Relaxed surfaces of Cs3W2Si2N8 (Pmm2)

Miller indices refer to the conventional cell with roughly a = 11.0 Å, b = 5.8 Å, c = 8.4 Å. A slab's termination, or an adsorbate's site, needn't be the most stable one. Unless it was free, the lattice is the bulk crystal's, which may come from another functional.

A (100) slab (6 Cs, 16 N, 4 Si and 4 W atoms, net moment 1.8 μB), relaxed in r2SCAN with the first 13 atoms held:
30
Lattice="5.8871 0 0 0 8.6538 0 0 0 27.0318" pbc="T T F"
Cs 0 6.296 11.678
N 1.508 1.17 11.848
N 4.379 1.17 11.848
W 0 2.287 11.789
Si 2.944 0.345 11.989
N 2.944 7.647 12.993
N 0 3.468 13.177
Cs 0 0.03 14.54
Cs 2.944 2.756 14.54
Si 0 4.521 14.54
N 1.418 5.534 14.54
N 4.469 5.534 14.54
W 2.944 6.571 14.54
Cs 0 8.611 8.546
N 1.398 5.393 8.874
N 4.489 5.393 8.874
N 2.944 8.301 8.96
Cs 2.944 2.605 9.247
Si 0 4.603 9.22
W 2.944 6.394 9.21
N 0 3.201 10.113
N 2.944 7.968 10.342
N 0 3.498 15.913
N 2.944 7.624 16.074
Si 2.944 0.41 16.927
N 1.502 1.134 17.18
N 4.385 1.134 17.18
W 0 2.277 17.286
Cs 0 6.206 17.785
N 0 3.334 18.731

A (100) slab (12 Cs, 32 N, 8 Si and 8 W atoms, net moment 2 μB), relaxed in r2SCAN with the first 26 atoms held:
60
Lattice="8.6538 0 0 0 11.7742 0 0 0 27.7149" pbc="T T F"
Cs 6.296 0 12.361
Cs 6.296 5.887 12.361
W 2.287 0 12.472
N 1.17 1.508 12.531
N 1.17 4.379 12.531
W 2.287 5.887 12.472
N 1.17 7.395 12.531
N 1.17 10.266 12.531
Si 0.345 2.944 12.672
Si 0.345 8.831 12.672
N 7.647 2.944 13.676
N 7.647 8.831 13.676
N 3.468 0 13.86
N 3.468 5.887 13.86
Cs 0.03 0 15.223
Si 4.521 0 15.223
N 5.534 1.418 15.223
Cs 2.756 2.944 15.223
W 6.571 2.944 15.223
N 5.534 4.469 15.223
Cs 0.03 5.887 15.223
Si 4.521 5.887 15.223
N 5.534 7.305 15.223
Cs 2.756 8.831 15.223
W 6.571 8.831 15.223
N 5.534 10.356 15.223
N 3.139 0 8.325
Cs 0.125 0 8.555
Cs 8.645 5.887 9.249
Si 4.315 0 9.536
N 5.367 4.484 9.479
N 5.367 7.29 9.479
N 5.428 1.363 9.642
N 5.428 10.411 9.642
N 8.282 2.868 9.725
N 8.282 8.906 9.725
Cs 2.587 2.847 9.839
Si 4.572 5.887 9.845
Cs 2.587 8.927 9.839
W 6.292 2.91 9.869
W 6.292 8.865 9.869
N 3.226 5.887 10.806
N 3.317 0 10.952
N 7.948 2.954 11.015
N 7.948 8.82 11.015
N 3.493 5.887 16.564
N 3.511 0 16.664
N 7.64 2.833 16.767
N 7.64 8.941 16.767
Si 0.406 2.965 17.619
Si 0.406 8.809 17.619
W 2.203 0 17.91
N 1.146 4.361 17.891
N 1.146 7.413 17.891
N 1.171 1.502 17.955
W 2.32 5.887 18.014
N 1.171 10.272 17.955
Cs 6.503 0 18.214
Cs 6.062 5.887 18.464
N 3.275 5.887 19.45

A (201) slab (18 Cs, 48 N, 12 Si and 12 W atoms), relaxed in r2SCAN with the first 37 atoms held:
90
Lattice="5.8871 0 0 0 20.689 0 0 0 30.6504" pbc="T T F"
N 0 17.917 12.496
N 2.944 2.445 12.618
N 0 7.782 12.636
Cs 0 10.969 12.931
Cs 0 0.594 12.978
Cs 2.944 16.504 13.202
Cs 2.944 6.44 13.386
Si 2.944 3.026 14.199
Si 0 18.02 14.195
Si 0 7.916 14.353
Si 2.944 13.06 14.673
N 1.508 3.638 14.769
N 4.379 3.638 14.769
N 2.944 11.379 14.772
N 0 16.421 14.78
N 1.37 18.878 14.757
N 4.517 18.878 14.757
N 0 6.289 14.916
N 1.418 8.764 14.908
N 4.469 8.764 14.908
N 1.508 13.827 15.006
N 4.379 13.827 15.006
W 2.944 19.628 15.248
W 0 4.541 15.43
W 2.944 9.631 15.476
W 0 14.794 15.57
N 2.944 0.88 15.704
Cs 0 11.399 16.634
Cs 0 1.128 16.682
N 2.944 0.132 16.845
N 0 4.467 17.237
N 2.944 9.685 17.36
N 0 15.021 17.377
Cs 0 7.833 17.719
Cs 0 18.208 17.672
Cs 2.944 3.054 17.943
Cs 2.944 13.679 18.127
Cs 0 4.085 8.451
Cs 2.944 9.115 8.583
Cs 2.944 19.704 8.703
Cs 0 14.468 9.043
Si 0 10.812 9.41
Si 2.944 16.361 9.514
Si 0 0.717 9.678
N 0 9.146 9.945
N 2.944 4.132 10.032
N 1.536 17.159 10.041
N 4.351 17.159 10.041
N 1.408 11.524 10.113
N 4.479 11.524 10.113
N 0 19.779 10.089
N 1.417 1.564 10.16
N 4.47 1.564 10.16
Si 2.944 5.783 10.168
N 1.505 6.563 10.266
N 4.382 6.563 10.266
W 0 18.007 10.691
W 2.944 2.392 10.759
W 0 7.574 10.825
W 2.944 12.234 10.757
N 2.944 13.97 11.807
Cs 0 4.176 12.037
N 2.944 13.056 12.649
Si 2.944 20.364 18.823
N 2.944 18.677 18.883
Si 0 4.614 18.975
Si 2.944 10.154 18.994
Si 0 15.168 19.089
N 1.506 0.423 19.282
N 4.381 0.423 19.282
N 1.392 5.54 19.441
N 4.495 5.54 19.441
N 1.507 10.829 19.506
N 4.38 10.829 19.506
N 1.388 16.067 19.584
N 4.5 16.067 19.584
N 0 3.071 19.655
N 0 13.576 19.714
W 2.944 6.36 19.823
N 2.944 8.427 19.84
W 2.944 17.056 19.897
W 0 1.258 20.019
W 0 11.769 20.182
N 2.944 8.07 21.029
N 2.944 17.399 21.662
N 0 1 21.814
N 0 11.704 21.949
Cs 0 18.764 21.93
Cs 0 8.822 22.226
Cs 0 14.656 22.503

A (101) slab (12 Cs, 32 N, 8 Si and 8 W atoms, net moment 2 μB), relaxed in r2SCAN with the first 23 atoms held:
60
Lattice="5.8871 0 0 0 14.2607 0 0 0 29.9962" pbc="T T F"
Cs 0 1.59 12.973
N 2.944 4.329 13.061
Cs 0 5.323 13.238
W 0 8.958 13.192
N 0 10.777 13.288
Si 0 12.499 13.298
N 1.418 13.114 14.104
N 4.469 13.114 14.104
N 2.944 1.365 14.845
N 0 8.288 14.872
W 2.944 13.743 14.928
Cs 2.944 6.72 15.068
Si 2.944 2.983 15.31
N 1.508 3.596 15.88
N 4.379 3.596 15.88
Cs 0 11.302 16.446
N 0 6.117 16.528
Si 0 7.82 16.509
Cs 0 0.765 16.607
W 0 4.321 16.733
N 2.944 13.168 16.722
N 1.37 8.442 17.324
N 4.517 8.442 17.324
Cs 2.944 1.607 8.499
Si 2.944 12.228 8.742
N 1.54 13.122 9.091
N 4.347 13.122 9.091
Cs 0 6.57 9.517
Cs 0 10.23 9.678
N 0 1.381 9.844
W 0 13.743 9.937
Si 0 3.011 10.138
N 1.408 3.834 10.348
N 4.479 3.834 10.348
N 2.944 6.478 10.346
W 2.944 4.662 11.061
N 0 13.096 11.626
Si 2.944 7.393 11.851
Cs 2.944 11.191 12.144
N 1.517 8.284 12.255
N 4.37 8.284 12.255
N 2.944 5.731 12.65
W 2.944 9.111 17.92
Si 2.944 12.921 18.41
N 0 3.812 18.476
N 2.944 11.047 18.573
Cs 2.944 2.164 18.797
N 1.496 13.389 19.095
N 4.392 13.389 19.095
N 2.944 10.307 19.601
Cs 0 6.693 19.995
W 0 14.041 20.025
Si 0 3.339 20.141
N 0 1.614 20.168
N 1.414 3.947 20.909
N 4.473 3.947 20.909
N 2.944 6.371 21.234
Cs 0 10.606 21.226
W 2.944 4.678 21.602
N 0 13.35 21.697

A (011) slab (18 Cs, 48 N, 12 Si and 12 W atoms, net moment 2 μB), relaxed in r2SCAN with the first 35 atoms held:
90
Lattice="10.4665 0 0 0 11.3349 0 0 0 30.9827" pbc="T T F"
Cs 1.894 2.806 13.058
Cs 1.894 8.529 13.058
Cs 7.501 0 13.312
Cs 7.778 5.667 13.5
N 0.266 0 13.606
N 5.659 2.976 13.795
N 0.467 5.667 13.802
N 5.659 8.359 13.795
Cs 3.869 5.667 14.401
Cs 3.941 0 14.45
W 0.122 0 15.413
W 0.466 5.667 15.646
W 5.735 2.917 15.67
W 5.735 8.418 15.67
N 8.962 0 16.209
N 6.502 1.365 16.193
N 6.502 9.97 16.193
N 3.963 2.976 16.289
N 1.356 4.121 16.252
N 6.711 4.305 16.334
N 9.217 5.667 16.324
N 6.711 7.03 16.334
N 1.356 7.214 16.252
N 3.963 8.359 16.289
N 1.671 0.682 16.466
N 1.671 10.653 16.466
Si 7.344 0 16.765
Si 7.582 5.667 16.927
Si 2.474 3.117 17.012
Si 2.474 8.218 17.012
Cs 9.049 2.806 17.925
Cs 9.049 8.529 17.925
Cs 4.189 0 18.179
Cs 4.466 5.667 18.368
N 7.421 0 18.474
Cs 0.597 0.715 8.363
Cs 5.554 3.352 8.57
Cs 5.71 7.905 8.609
Cs 0.422 5.741 8.654
N 3.546 0.598 8.802
N 8.962 2.977 9.004
N 8.97 8.361 9.018
N 3.724 5.672 9.063
Cs 7.529 11.29 9.199
W 3.526 0.274 10.506
W 8.983 2.941 10.808
W 3.712 5.712 10.835
W 9.003 8.436 10.813
N 5.465 0.413 11.235
N 1.87 0.063 11.299
N 9.825 1.353 11.29
N 9.879 9.993 11.283
N 7.197 2.972 11.405
N 4.569 7.323 11.411
N 7.172 8.543 11.382
N 4.869 1.468 11.531
N 4.625 4.198 11.47
N 9.998 4.314 11.507
N 1.977 5.715 11.494
N 9.936 7.024 11.535
Si 0.232 0.025 11.853
Si 5.691 3.086 12.109
Si 0.376 5.677 12.05
Si 5.803 8.098 12.157
N 2.384 2.948 18.69
N 7.57 5.658 18.664
N 2.438 8.373 18.695
Cs 0.583 5.637 19.33
Cs 0.642 11.221 19.492
W 7.288 0.254 20.283
W 2.453 2.835 20.536
W 7.666 5.627 20.488
W 2.44 8.335 20.565
N 3.219 1.258 21.013
N 8.607 4.109 20.956
N 8.63 7.098 21.021
N 8.732 1.341 21.132
N 0.692 8.19 21.087
Si 9.543 2.8 21.242
N 0.711 2.861 21.188
N 3.462 4.181 21.243
N 3.421 6.933 21.217
N 5.705 11.199 21.189
N 5.951 5.685 21.278
N 3.196 9.851 21.297
Si 4.068 11.228 21.293
N 8.903 11.304 21.295
Si 4.323 5.568 21.392
Si 9.71 8.037 21.992
Cs 6.19 8.505 22.766
